Relaxed structures: Au3Y on amorphous HfO2

The learned potential PET-MAD made the oxide and the electrode by melting and quenching. DFT then relaxed the atoms toward forces of 0.1 eV/Å.

A periodic stack of oxide and electrode (Au44Hf42O84Y14), relaxed in r2SCAN:
184
Lattice="10.5 0 0 0 10.5 0 0 0 26.628" pbc="T T T"
O 9.253 2.861 0.205
Hf 4.342 5.56 0.266
Hf 5.833 10.435 0.367
O 1.602 1.998 0.894
O 7.369 8.973 0.95
Hf 7.329 6.854 1.056
O 0.642 7.628 1.143
O 9.408 0.532 1.524
O 0.991 4.473 1.539
O 3.792 4.108 1.681
O 5.863 5.622 1.684
O 3.385 6.691 1.837
O 2.24 9.867 1.775
O 4.996 9.293 1.866
Hf 0.28 9.486 1.985
O 6.431 0.948 2.099
O 9.14 6.402 2.212
Hf 2.292 3.088 2.472
Hf 0.651 6.147 2.533
Hf 3.437 8.611 2.893
O 6.986 7.439 3.018
Hf 7.06 9.466 3.006
Hf 9.344 1.741 3.162
Hf 4.537 5.352 3.275
O 9.165 8.868 3.298
O 3.284 1.599 3.425
Hf 5.281 1.627 3.586
O 5.697 3.616 3.584
O 1.471 7.765 3.576
O 0.279 0.237 3.7
O 0.633 2.759 3.699
O 8.394 3.32 3.99
O 2.679 4.674 3.971
O 8.116 0.511 4.095
Hf 8.715 7.008 4.181
O 4.511 7.275 4.191
O 10.255 5.57 4.296
O 5.51 10.205 4.278
O 2.796 9.629 4.686
Hf 1.745 0.969 5.031
O 7.39 5.852 5.201
O 7.348 8.607 5.236
Hf 10.114 3.775 5.329
Hf 6.811 3.842 5.351
Hf 9.439 9.952 5.351
O 6.066 1.899 5.499
O 4.938 5.09 5.471
O 10.031 7.976 5.565
Hf 1.581 8.21 5.635
O 10.15 1.711 5.739
Hf 5.827 7.118 5.733
O 2.69 2.501 5.876
Hf 2.924 4.487 6.055
O 0.831 10.063 6.217
Hf 6.259 10.384 6.184
O 2.253 6.468 6.324
O 8.509 3.697 6.529
O 0.913 4.37 6.7
O 5.143 8.724 6.725
O 8.155 0.145 6.779
Y 8.771 1.976 7.83
Y 1.073 5.813 8.379
Au 6.655 6.274 8.397
Au 5.195 0.953 8.534
Au 4.093 5.343 8.542
Au 2.958 2.721 8.636
Au 1.694 8.649 8.688
Au 6.323 3.493 8.817
Y 4.552 8.581 8.8
Au 9.047 7.565 8.878
Au 10.003 10.133 9.131
Au 0.482 2.196 9.789
Au 8.726 4.904 9.821
Au 7.207 9.823 9.785
Au 2.907 0.634 10.605
Au 2.746 6.732 10.69
Au 5.681 1.792 11.211
Y 3.579 3.89 11.156
Au 0.716 4.699 11.184
Y 7.314 7.288 11.43
Au 10.355 7.54 11.434
Au 4.647 8.55 11.676
Au 6.645 4.424 11.763
Y 9.77 0.035 11.904
Au 9.18 2.917 11.96
Au 1.899 9.201 12.419
Au 6.794 10.076 12.591
Au 1.467 2.268 12.69
Au 4.724 6.056 13
Au 8.949 5.534 13.206
Y 3.976 0.778 13.496
Y 1.679 6.25 13.457
Au 7.11 2.268 13.683
Au 8.825 8.332 13.859
Au 3.453 3.835 14.216
Au 3.726 8.428 14.382
Au 10.031 0.219 14.742
Y 9.817 3.143 14.887
Y 6.449 5.149 15.164
Au 1.917 1.68 15.427
Au 10.315 6.243 15.517
Y 7.166 10.348 15.519
Au 5.352 2.333 15.83
Au 3.384 6.131 15.987
Y 1.335 8.832 16.029
Au 5.636 7.984 16.277
Au 4.004 10.421 16.441
Au 8.383 7.823 16.731
Au 7.921 2.313 17.125
Au 8.601 4.964 17.38
Au 9.418 10.27 17.51
Au 0.144 2.616 17.669
Au 4.983 4.622 17.668
Au 2.949 2.669 17.894
Y 1.236 5.372 17.908
Au 1.631 0.286 18.21
Au 1.797 8.08 18.801
Y 6.651 6.838 18.869
O 6.14 1.365 19.569
Hf 4.9 2.816 19.871
O 8.939 10.382 19.992
O 0.723 4.928 20.118
O 6.623 8.681 20.199
O 8.184 6.41 20.521
Hf 1.866 3.234 20.616
O 3.53 4.402 20.592
Hf 7.101 0.05 20.667
O 5.551 6.487 20.709
Hf 0.226 10.332 20.736
O 3.519 1.853 21.047
O 0.46 1.835 21.059
O 2.219 9.833 21.311
O 5.98 3.818 21.373
Hf 9.866 5.77 21.361
O 0.001 8.276 21.538
Hf 6.967 7.497 21.859
O 9.27 3.937 22.013
Hf 4.585 5.356 21.985
O 7.848 1.404 22.087
O 5.592 0.198 22.277
Hf 1.956 8.037 22.264
Hf 3.65 0.305 22.414
O 2.867 6.265 22.49
Hf 7.435 3.261 22.574
O 7.711 9.298 22.569
O 1.615 3.42 22.655
O 10.313 0.153 22.778
O 8.604 6.868 23.026
Hf 10.428 2.224 23.123
O 0.466 6.063 23.057
O 3.676 8.84 23.091
O 5.603 6.9 23.279
Hf 9.581 8.772 23.499
O 4.039 4.206 23.616
Hf 7.078 0.433 23.89
O 6.098 2.34 24.034
Hf 2.031 4.981 23.977
O 1.145 8.579 23.959
O 7.664 4.541 24.12
O 3.172 1.118 24.196
O 8.64 2.099 24.299
O 10.473 3.94 24.47
Hf 9.357 5.761 24.654
Hf 4.609 8.01 24.729
O 8.656 10.002 24.827
Hf 4.308 2.728 24.975
O 5.763 9.699 25.02
O 0.647 1.583 25.172
O 3.166 6.525 25.312
O 9.73 7.649 25.25
O 2.631 3.757 25.65
O 0.804 5.715 25.725
Hf 7.486 3.423 25.78
Hf 1.279 7.757 25.867
O 3.014 9.052 25.855
Hf 9.403 0.836 26.119
O 7.222 1.226 26.136
Hf 2.3 0.43 26.207
O 5.519 3.917 26.155
O 5.655 7.031 26.24
Hf 0.672 3.534 26.376
O 8.208 5.386 26.384
O 0.464 9.858 26.497
O 4.221 1.178 26.569

A periodic stack of oxide and electrode (Au44Hf42O84Y14), relaxed in r2SCAN:
184
Lattice="10.5 0 0 0 10.5 0 0 0 26.1606" pbc="T T T"
O 0.058 1.158 0.021
O 5.898 9.136 0.112
Hf 6.789 0.409 0.208
O 3.973 1.334 0.29
Hf 4.689 3.278 0.292
O 8.683 8.228 0.333
O 6.508 2.339 0.786
Hf 1.857 7.595 0.769
O 3.168 9.221 0.816
O 0.468 5.927 0.858
O 8.289 0.187 1.552
O 6.294 7.124 1.685
O 1.741 0.877 1.827
O 9.117 3.616 1.824
O 3.461 6.821 1.759
O 3.411 3.244 1.861
O 5.532 4.487 1.878
Hf 4.763 8.577 1.88
Hf 10.102 1.609 1.961
O 5.549 0.017 2.198
Hf 9.296 8.73 2.245
O 0.808 8.357 2.277
Hf 3.611 1.125 2.446
Hf 7.083 3.324 2.626
O 8.897 6.685 2.576
Hf 3.686 5.056 2.743
Hf 10.191 5.094 2.705
O 10.144 10.495 3.162
O 1.692 4.974 3.271
O 7.652 8.832 3.42
O 8.389 1.911 3.503
O 3.337 9.728 3.454
Hf 7.04 6.878 3.6
Hf 7.104 0.285 3.744
O 0.383 2.676 3.65
O 5.162 7.752 3.811
O 5.889 2.12 3.855
O 7.422 4.846 3.896
Hf 1.288 9.523 4.029
O 3.159 1.963 4.205
O 10.153 8.249 4.531
O 4.065 4.732 4.581
O 10.019 5.343 4.798
Hf 1.985 3.56 4.996
Hf 9.804 1.643 5.148
O 2.221 8.054 5.121
O 5.707 10.26 5.082
O 8.444 0.055 5.338
Hf 4.193 8.77 5.346
O 7.769 7.03 5.501
O 0.729 0.154 5.594
Hf 4.733 1.595 5.639
Hf 0.742 6.743 5.699
Hf 8.022 4.887 5.948
O 3.538 0.065 6.242
O 2.105 5.301 6.157
Hf 8.767 8.695 6.164
O 0.792 2.593 6.252
O 8.667 2.996 6.253
O 6.15 4.663 6.396
O 4.48 7.146 6.42
O 3.464 2.977 6.477
Hf 4.253 5.201 6.629
O 10.271 7.783 7.029
Y 1.92 1.026 7.355
Au 6.094 1.598 8.136
Au 6.955 7.851 8.405
Y 8.773 2.768 8.53
Au 8.8 5.724 8.463
Au 8.226 10.301 8.53
Au 1.191 5.882 9.019
Au 1.188 8.611 9.096
Au 4.062 3.319 9.219
Au 4.043 8.591 9.226
Au 1.097 3.223 9.329
Au 4.159 5.942 9.422
Au 4.074 0.68 9.723
Au 0.14 0.574 9.751
Au 6.85 6.058 10.598
Au 9.283 8.561 10.564
Y 6.42 9.222 10.941
Au 7.54 1.393 10.996
Y 9.848 5.615 11.299
Au 2.452 2.063 11.606
Au 10.039 2.704 11.564
Au 2.342 6.409 11.562
Y 2.387 9.563 11.569
Y 4.61 4.205 12.093
Au 7.555 3.941 12.246
Au 5.037 1.185 12.406
Au 4.968 7.126 12.57
Au 9.844 0.105 12.657
Au 7.882 7.532 12.94
Au 0.241 7.913 12.885
Au 1.494 4.168 13.092
Au 7.115 10.307 13.939
Au 4.287 9.534 14.019
Au 9.781 5.669 14.319
Au 6.444 2.643 14.421
Y 9.406 2.622 14.363
Y 2.635 6.919 14.439
Au 1.454 9.856 14.446
Y 2.824 1.892 14.738
Y 6.852 5.572 14.845
Au 4.12 4.495 15.007
Y 9.16 8.723 15.351
Au 1.412 4.474 15.903
Au 8.507 0.792 16.6
Au 4.759 6.617 16.737
Au 3.082 8.765 16.675
Y 5.845 9.894 16.719
Au 4.946 2.272 16.755
Au 0.417 2.209 16.915
Au 0.826 7.106 16.994
Au 9.348 5.21 17.118
Au 7.274 3.511 17.18
Au 0.565 9.986 17.17
Au 7.373 7.27 17.321
Au 2.927 0.784 17.65
Y 2.378 4.736 18.768
Au 9.323 8.719 18.791
O 6.018 10.274 18.871
Hf 6.617 1.736 19.292
Hf 7.708 5.018 19.541
O 8.531 1.81 19.635
Y 2.06 8.445 19.62
O 1.379 3.078 19.785
O 4.52 2.024 19.934
O 4.185 7.881 20.022
O 1.465 6.219 20.089
O 4.163 4.908 20.161
Hf 2.537 1.414 20.257
O 6.62 3.581 20.385
O 9.477 4.558 20.449
O 0.655 0.622 20.616
O 6.651 6.46 20.563
Hf 5.123 9.683 20.556
Hf 10.075 2.439 20.678
O 3.239 10.109 20.841
O 9.219 7.543 21.161
O 6.312 0.731 21.318
Hf 4.638 6.478 21.334
Hf 4.793 3.35 21.426
Hf 0.031 6.061 21.498
Hf 9.953 9.673 21.524
O 1.089 8.325 21.716
O 3.087 2.348 22.016
O 9.1 1.143 22.162
O 5.724 8.553 22.182
Hf 7.545 7.351 22.29
O 0.392 2.799 22.502
O 3.681 4.729 22.634
O 8.535 5.574 22.748
O 8.307 9.317 22.668
O 6.075 2.954 22.997
O 5.907 5.91 22.971
O 3.568 7.388 23.003
Hf 7.239 1.183 23.055
O 1.029 5.329 23.08
Hf 2.067 3.452 23.445
O 0.211 10.046 23.491
Hf 1.73 8.299 23.684
Hf 7.29 4.456 23.874
O 10.256 7.385 23.953
O 8.338 2.771 24.058
Hf 10.156 1.746 24.185
Hf 5.044 8.944 24.212
O 5.905 0.288 24.319
Hf 4.073 5.759 24.35
O 7.351 7.922 24.324
O 3.161 9.634 24.344
O 1.835 1.642 24.407
Hf 9.216 9.012 24.646
O 8.361 0.386 24.893
O 0.319 3.658 24.912
Hf 10.474 5.562 25.039
O 2.164 6.688 25.071
O 3.285 4.044 25.153
O 5.816 4.8 25.336
O 5.014 7.221 25.315
O 8.41 5.492 25.418
O 0.918 9.019 25.663
Hf 2.087 0.343 25.916
Hf 6.998 6.888 26.017

A periodic stack of oxide and electrode (Au44Hf42O84Y14), relaxed in r2SCAN:
184
Lattice="10.5 0 0 0 10.5 0 0 0 26.3168" pbc="T T T"
O 0.938 0.638 0.239
Hf 2.747 10.172 0.227
O 5.899 0.893 0.323
Hf 3.078 7.091 0.272
Hf 6.253 9.436 0.546
Hf 1.012 4.616 0.655
O 7.052 5.255 1.023
O 7.331 7.765 0.98
O 8.014 2.311 1.199
O 9.765 5.937 1.204
O 10.245 3.246 1.352
O 4.67 2.942 1.567
Hf 10.042 1.167 1.66
O 1.761 6.304 1.725
O 4.372 6.308 1.658
Hf 0.234 7.719 1.724
O 2.392 8.78 1.718
O 3.536 0.561 1.831
Hf 8.516 4.226 2.072
O 9.826 9.546 2.092
Hf 6.174 1.754 2.23
O 2.34 3.933 2.194
O 5.26 8.728 2.254
O 7.157 10.411 2.303
Hf 6.195 6.824 2.445
O 1.155 1.397 2.768
Hf 3.134 2.236 3.13
Hf 3.146 5.616 3.306
Hf 3.658 9.425 3.331
O 7.332 2.959 3.498
O 7.282 5.378 3.465
O 9.377 1.078 3.701
O 9.745 4.627 3.731
O 10.366 7.332 3.696
O 7.664 7.865 3.729
Hf 8.327 9.73 3.66
O 5.013 1.231 3.792
O 2.674 7.705 3.978
O 4.144 3.896 4.205
O 4.991 6.38 4.175
O 2.749 0.39 4.422
Hf 8.74 6.306 4.56
Hf 0.786 0.901 4.736
O 1.832 2.82 4.837
O 1.88 5.414 4.917
O 7.314 0.287 5.089
Hf 6.127 4.573 5.093
O 4.836 9.157 5.083
O 0.47 9.47 5.234
Hf 8.129 2.158 5.275
Hf 1.238 7.575 5.394
Hf 0.264 4.153 5.53
Hf 5.2 0.704 5.832
O 6.208 2.658 5.824
O 10.092 2.213 5.853
O 8.328 4.296 5.856
O 6.97 6.412 5.941
O 10.133 6.208 6.087
Hf 4.942 7.41 6.143
Hf 3.224 3.74 6.241
O 4.711 5.155 6.425
O 3.819 1.933 6.552
O 2.921 7.414 6.668
O 1.44 3.964 7.23
Y 8.34 5.924 7.704
Au 7.702 8.854 7.856
Au 7.051 1.248 8.009
Au 5.043 9.588 8.236
Au 10.356 8.446 8.468
Y 2.763 7.399 8.849
Au 0.163 0.622 9.08
Au 8.881 2.929 9.105
Au 5.767 7.056 9.129
Au 3.988 4.712 9.236
Y 1.221 3.551 9.402
Au 10.295 6.035 9.891
Au 2.918 10.024 10.065
Au 5.161 1.193 10.164
Au 7.41 4.955 10.267
Y 8.052 0.256 10.571
Au 8.143 7.771 10.733
Y 0.559 8.801 11.396
Au 1.354 1.3 11.539
Au 2.059 5.922 11.461
Au 3.386 3.294 11.669
Au 5.831 9.026 11.688
Y 5.005 5.979 11.863
Au 8.788 3.017 11.993
Au 6.054 3.058 12.03
Au 3.209 8.271 12.425
Au 9.915 6.233 12.66
Au 0.797 3.733 12.763
Y 3.983 0.662 12.866
Au 9.691 0.333 13.041
Au 7.375 5.252 13.347
Au 6.931 0.633 13.489
Y 8.06 8.33 13.665
Au 1.539 9.638 14.26
Au 5.048 8.263 14.419
Y 1.832 6.444 14.496
Au 2.866 3.622 14.636
Au 4.802 5.558 14.919
Au 0.816 1.83 14.954
Au 5.482 2.613 14.977
Y 8.523 2.85 15.11
Au 9.222 5.8 15.38
Au 9.021 0.007 15.789
Au 3.344 0.851 15.773
Au 10.424 8.113 16.19
Au 6.924 7.606 16.319
Y 6.172 10.436 16.343
Au 6.925 4.881 16.741
Au 0.885 4.199 16.767
Au 2.101 6.662 17.368
Y 3.861 3.836 17.473
Au 3.696 8.952 17.536
Y 1.066 10.39 17.51
Au 9.674 2.243 17.721
Au 6.865 2.386 17.67
Au 4.868 6.517 18.002
Au 4.384 0.932 18.397
Y 9.574 6.013 18.578
O 7.472 6.015 19.65
O 0.977 9.865 19.646
O 3.788 4.026 19.726
O 0.997 6.105 19.87
O 9.44 7.814 20.064
O 9.559 4.321 20.228
O 6.184 8.944 20.237
O 1.452 2.498 20.308
O 6.805 2.368 20.427
Hf 4.325 9.365 20.481
Hf 4.752 2.481 20.65
O 3.101 7.755 20.62
Hf 4.162 5.879 20.703
Hf 0.916 7.998 20.693
Hf 1.018 4.317 20.829
Hf 7.652 4.383 20.764
Hf 7.612 7.685 20.928
O 3.463 0.733 21.132
Hf 1.026 0.775 21.154
O 5.577 4.455 21.508
O 9.612 1.133 21.601
O 2.692 5.199 21.9
Hf 7.725 1.357 21.961
O 5.348 7.006 22.004
O 1.419 9.401 22.126
O 8.064 5.939 22.159
O 8.04 9.114 22.277
O 5.176 1.999 22.626
O 7.757 3.247 22.637
O 0.381 7.113 22.615
O 4.545 9.486 22.716
O 0.47 4.302 22.794
O 1.776 1.561 22.981
Hf 3.659 0.736 23.26
Hf 6.092 4.217 23.585
Hf 9.598 5.651 23.573
O 7.349 0.675 23.792
Hf 4.882 7.785 23.775
Hf 2.23 4.962 23.939
O 4.029 4.011 23.989
Hf 1.102 8.491 23.999
O 2.979 7.04 24.231
Hf 8.346 9.34 24.222
O 10.266 9.988 24.232
O 2.427 9.949 24.475
O 5.746 6.018 24.602
Hf 0.706 1.458 24.718
O 8.1 4.848 24.684
O 8.994 7.39 24.663
O 6.537 8.442 24.876
O 9.456 2.134 25.076
O 0.579 5.541 25.07
O 3.628 1.358 25.305
O 6.025 3.096 25.255
O 1.728 3.179 25.421
Hf 7.544 1.702 25.559
Hf 7.415 6.438 25.706
Hf 4.032 3.193 25.94
O 2.998 5.12 26.046
O 4.286 8.71 26.022
O 1.231 8.104 26.061
O 8.112 10.269 26.079

A periodic stack of oxide and electrode (Au44Hf42O84Y14), relaxed in r2SCAN:
184
Lattice="10.5 0 0 0 10.5 0 0 0 26.2483" pbc="T T T"
O 9.617 0.238 0.073
O 9.12 8.222 0.074
Hf 5.584 4.412 0.193
Hf 3.161 7.087 0.242
O 4.808 0.423 0.289
Hf 3.212 1.961 0.452
O 1.279 1.327 0.722
Hf 7.416 7.129 0.711
O 9.025 2.835 1.137
O 9.123 5.875 1.051
O 7.264 10.209 1.092
O 1.417 6.412 1.31
O 3.222 8.821 1.464
O 5.338 2.864 1.615
O 3.998 5.697 1.584
Hf 7.207 1.828 1.675
O 5.722 7.777 1.742
O 6.777 5.332 1.788
O 0.748 9.441 1.762
O 2.832 3.399 1.93
Hf 5.116 9.759 1.882
Hf 9.263 9.562 2.006
O 3.388 0.898 2.379
Hf 8.906 4.457 2.423
O 8.215 7.903 2.558
Hf 2.089 5.183 2.749
O 8.748 0.752 2.89
O 0.335 3.914 2.857
O 5.923 0.852 3.075
Hf 5.365 6.002 3.116
Hf 2.181 9.947 3.123
O 7.572 3.13 3.176
Hf 4.234 2.652 3.382
O 4.358 9.464 3.829
O 1.065 0.854 4.145
O 5.503 4.228 4.111
O 3.513 6.27 4.105
O 9.809 9.159 4.174
O 8.541 5.431 4.263
O 2.704 3.774 4.39
O 0.985 5.845 4.398
Hf 0.821 2.779 4.483
Hf 7.99 7.81 4.517
O 5.998 7.215 4.61
O 2.098 8.712 4.799
Hf 8.922 0.565 4.905
O 7.376 9.626 4.932
O 9.41 2.583 5.004
Hf 5.601 0.29 5.098
O 4.193 1.616 5.07
Hf 7.285 3.578 5.226
Hf 4.046 7.996 5.292
O 7.156 1.58 5.485
Hf 2.485 5.287 5.901
Hf 9.96 5.483 5.894
O 9.233 7.412 6.024
Hf 0.438 8.624 6.007
O 0.833 3.983 6.158
O 5.061 9.316 6.442
O 9.826 10.268 6.588
O 8.346 4.556 6.703
O 1.022 6.668 6.744
O 3.525 6.835 6.79
Au 5.283 3.646 7.258
Au 2.116 9.865 8.091
Au 2.831 4.055 8.475
Y 5.143 8.957 8.607
Y 7.621 4.561 8.739
Y 9.566 0.002 8.759
Y 2.075 6.976 8.77
Au 3.999 1.326 8.901
Au 6.826 1.579 8.883
Au 4.906 6.011 9.331
Au 9.776 7.536 9.33
Au 1.321 1.862 9.475
Au 0.312 4.709 9.497
Au 7.209 7.153 10.067
Au 9.103 2.595 10.223
Au 5.159 3.377 10.486
Au 7.245 9.877 10.455
Au 1.117 9.304 10.782
Au 3.677 8.242 11.039
Au 3.256 5.198 11.456
Au 8.806 5.298 11.548
Y 4.81 0.659 11.759
Au 9.796 0.527 11.859
Au 1.18 6.809 11.978
Au 1.998 1.004 12.242
Y 8.983 8.215 12.339
Y 0.636 3.665 12.42
Y 6.043 5.38 12.526
Au 7.565 2.925 12.589
Au 5.939 8.297 12.667
Au 7.426 0.193 13.172
Au 3.339 3.328 13.486
Au 3.526 9.145 13.72
Au 10.206 6.094 14.182
Au 0.852 8.888 14.168
Au 5.549 1.799 14.425
Au 9.702 1.809 14.358
Y 2.756 6.116 14.562
Au 7.568 7.052 14.642
Y 2.462 1.019 15.174
Y 8.219 4.21 15.263
Au 5.274 4.444 15.31
Au 0.897 3.849 15.431
Au 8.728 9.647 15.406
Y 5.87 9.434 15.522
Au 3.088 8.803 16.498
Au 7.547 1.649 16.683
Au 10.46 0.813 16.766
Y 0.034 8.083 16.941
Au 3.202 3.604 16.999
Au 5.042 6.653 17.011
Au 4.839 1.166 17.113
Au 7.735 6.375 17.399
Au 2.332 6.285 17.523
Au 10.197 5.246 17.767
Au 2.396 0.594 18.082
Au 0.89 2.856 18.63
Y 6.046 3.93 18.619
O 8.899 1.18 19.028
O 10.445 8.649 19.068
Hf 10.414 0.095 19.629
O 5.534 2.13 19.91
O 7.635 3.568 20.105
Hf 7.396 1.374 20.273
O 5.735 5.44 20.253
Hf 10.476 6.963 20.307
O 4.007 7.956 20.319
O 1.79 5.872 20.351
O 3.385 3.958 20.661
O 8.419 7.3 20.667
O 6.32 9.984 20.731
Hf 3.854 6.062 20.75
O 3.301 0.629 20.908
O 8.87 10.229 21.033
Hf 1.342 3.92 21.082
Hf 7.64 5.332 21.189
O 9.814 5.228 21.277
Hf 4.4 9.524 21.379
O 0.729 0.509 21.48
Hf 4.328 2.385 21.509
O 0.655 7.878 21.844
Hf 7.553 8.746 21.845
O 7.688 1.668 22.219
O 10.423 2.887 22.275
O 6.832 6.776 22.532
Hf 9.607 0.943 22.674
O 2.558 2.672 22.671
O 3.737 6.371 22.752
O 2.816 9.114 22.828
Hf 2.239 0.583 22.903
O 5.354 3.374 22.924
O 1.468 5.024 22.877
O 4.423 0.76 23.011
O 7.917 4.358 23.01
O 5.633 8.888 22.989
Hf 9.886 4.582 23.373
Hf 1.748 7.267 23.358
O 8.597 9.575 23.42
Hf 6.971 2.641 23.898
O 10.204 6.585 23.951
O 0.523 0.413 24.116
Hf 5.583 6.979 24.111
Hf 2.954 4.234 24.246
O 9.047 2.136 24.38
O 6.619 0.666 24.608
Hf 4.806 10.115 24.627
O 2.835 0.338 25.054
O 2.016 5.896 25.128
O 4.119 8.18 25.077
O 4.388 5.602 25.192
O 1.382 8.165 25.341
Hf 8.018 9.879 25.304
O 1.791 3.076 25.353
O 4.281 3.131 25.434
O 10.135 4.445 25.387
O 6.628 8.427 25.367
O 6.785 5.897 25.464
Hf 10.325 2.45 25.933
O 6.941 3.071 25.893
Hf 0.031 6.452 25.938
Hf 1.092 10.075 25.954

A periodic stack of oxide and electrode (Au44Hf42O84Y14), relaxed in r2SCAN:
184
Lattice="10.5 0 0 0 10.5 0 0 0 26.8002" pbc="T T T"
Hf 4.633 10.245 0.032
Hf 2.269 4.836 0.104
Hf 1.246 1.357 0.24
O 7.884 5.181 0.518
Hf 7.792 1.143 0.646
O 9.729 2.036 0.644
Hf 10.427 8.537 0.658
O 5.752 1.976 0.76
O 0.069 4.678 1.205
O 1.202 10.03 1.218
O 8.942 9.876 1.355
O 6.904 7.354 1.604
O 1.483 7.545 1.554
O 6.447 10.223 1.664
O 3.965 9.405 1.82
O 5.598 4.587 1.861
O 2.458 5.226 2.001
O 1.323 2.192 2.122
O 7.77 2.818 2.067
O 9.592 7.356 2.136
Hf 9.85 3.048 2.532
Hf 7.353 5.443 2.478
Hf 0.763 5.94 2.803
Hf 8.071 8.622 2.773
Hf 2.246 9.028 2.792
Hf 5.524 2.845 2.928
O 4.022 1.359 2.956
O 9.206 4.909 3.301
Hf 5.271 10.215 3.33
Hf 2.296 2.174 3.831
O 1.516 0.107 3.905
O 1.022 3.884 3.94
O 9.362 1.797 3.997
O 7.579 6.802 3.965
O 6.33 1.403 4.091
O 1.45 7.568 4.059
O 6.843 4.171 4.237
O 3.984 3.465 4.305
O 6.808 9.264 4.286
O 3.931 9.051 4.408
O 9.47 9.101 4.435
Hf 10.334 0.412 5.108
Hf 8.526 5.599 5.234
O 0.073 5.791 5.268
Hf 7.517 2.395 5.439
O 1.144 1.968 5.613
O 4.693 6.278 5.802
Hf 0.424 7.774 5.799
O 9.02 3.727 5.925
O 8.344 0.593 6.033
Hf 0.644 3.898 6.066
Hf 4.497 4.322 6.069
Hf 7.814 9.133 6.144
Hf 4.183 8.121 6.179
O 8.776 7.334 6.287
O 5.968 3.057 6.458
O 2.265 8.162 6.657
O 0.122 9.622 6.675
O 2.61 4.028 6.751
O 5.863 9.123 6.833
Au 0.847 6.235 8.414
Au 8.108 1.616 8.602
Y 1.216 9.173 8.573
Au 10.145 3.672 8.714
Au 3.218 0.679 8.96
Y 2.54 3.514 8.979
Au 4.761 5.443 9.034
Au 8.631 9.245 9.003
Y 5.846 10.049 8.957
Au 5.452 2.691 9.283
Au 7.504 4.543 9.625
Au 3.764 8.12 9.75
Au 6.624 7.281 9.829
Au 0.675 1.34 10.091
Y 9.531 6.62 10.516
Au 2.469 5.656 10.981
Au 10.149 9.553 11.323
Y 8.21 2.005 11.398
Au 0.172 3.772 11.468
Au 7.273 9.771 11.522
Au 5.181 1.318 11.714
Y 2.631 10.278 11.827
Y 5.259 4.663 12.138
Au 2.849 2.961 12.193
Au 1.27 7.601 12.422
Au 8.261 4.809 12.518
Au 6.929 7.284 12.64
Au 4.119 7.665 12.61
Au 0.617 1.615 13.258
Au 0.958 5.144 13.682
Au 8.728 0.234 13.894
Au 6.585 2.59 13.857
Y 5.909 10.108 14.085
Au 0.691 9.519 14.334
Y 9.302 7.278 14.398
Au 3.121 0.114 14.806
Y 9.191 3.303 14.914
Au 5.508 7.066 15.025
Y 2.452 3.079 15.24
Au 5.025 4.401 15.319
Y 2.608 7.409 15.289
Au 0.189 1.125 16.242
Au 4.963 1.586 16.232
Au 7.714 5.598 16.162
Au 0.277 5.531 16.321
Au 7.652 0.935 16.461
Au 5.009 9.236 16.837
Au 10.452 8.439 16.864
Au 7.69 8.571 16.861
Au 2.519 0.924 17.82
Au 9.142 2.928 17.802
Au 6.508 3.43 17.863
Au 3.807 3.605 17.952
Au 2.525 8.752 17.982
Au 2.457 6.074 18.065
Y 5.338 6.45 18.177
Au 1.154 3.592 18.427
Y 9.129 6.269 18.795
O 7.042 6.089 19.512
O 8.729 8.098 20.123
O 0.354 6.616 20.225
O 5.023 7.514 20.313
O 3.371 1.862 20.447
O 9.144 4.577 20.521
O 7.352 2.02 20.649
O 6.564 10.004 20.591
Hf 2.036 0.337 20.653
O 10.301 10.352 20.7
Hf 7.173 4.212 20.763
O 1.919 8.759 20.871
Hf 6.949 7.889 20.979
O 5.246 3.548 21.127
Hf 0.522 4.809 21.08
O 3.956 10.154 21.105
Hf 5.41 1.205 21.237
Hf 10.469 8.362 21.186
Hf 8.326 0.34 21.292
Hf 3.769 8.266 21.621
O 1.127 2.852 21.745
O 2.584 5.212 21.674
Hf 3.359 3.334 21.772
O 7.025 6.097 21.984
O 7.97 9.068 22.51
O 1.715 0.305 22.749
O 7.505 3.75 22.799
O 6.747 0.827 22.875
O 9.285 1.25 22.869
O 4.276 1.853 22.885
O 0.392 5.726 22.945
O 5.066 8.774 23.127
O 0.079 8.396 23.192
O 4.557 5.862 23.442
O 2.714 7.689 23.389
Hf 0.561 1.897 23.478
Hf 2.345 5.589 23.709
Hf 6.554 5.36 23.761
O 2.635 3.526 23.86
Hf 7.813 2.233 24.123
Hf 6.712 9.628 24.157
O 6.777 7.432 24.333
Hf 1.691 9.354 24.333
O 9.733 3.046 24.486
Hf 9.989 6.907 24.533
O 5.853 3.35 24.672
Hf 4.5 7.472 24.827
Hf 4.13 2.283 24.888
O 8.444 5.547 24.89
O 0.818 0.572 25.137
O 5.268 0.576 25.061
O 7.824 0.413 25.434
O 0.581 5.528 25.509
O 3.364 9.142 25.514
O 3.049 6.206 25.586
O 0.796 8.163 25.62
O 5.726 5.789 25.834
O 8.945 7.926 26.045
O 7.794 2.935 26.103
O 5.815 8.681 26.089
O 1.231 3.203 26.235
Hf 9.628 4.094 26.225
Hf 7.233 7.025 26.426
O 3.192 1.179 26.474
O 3.956 3.751 26.454
Hf 6.035 3.922 26.753
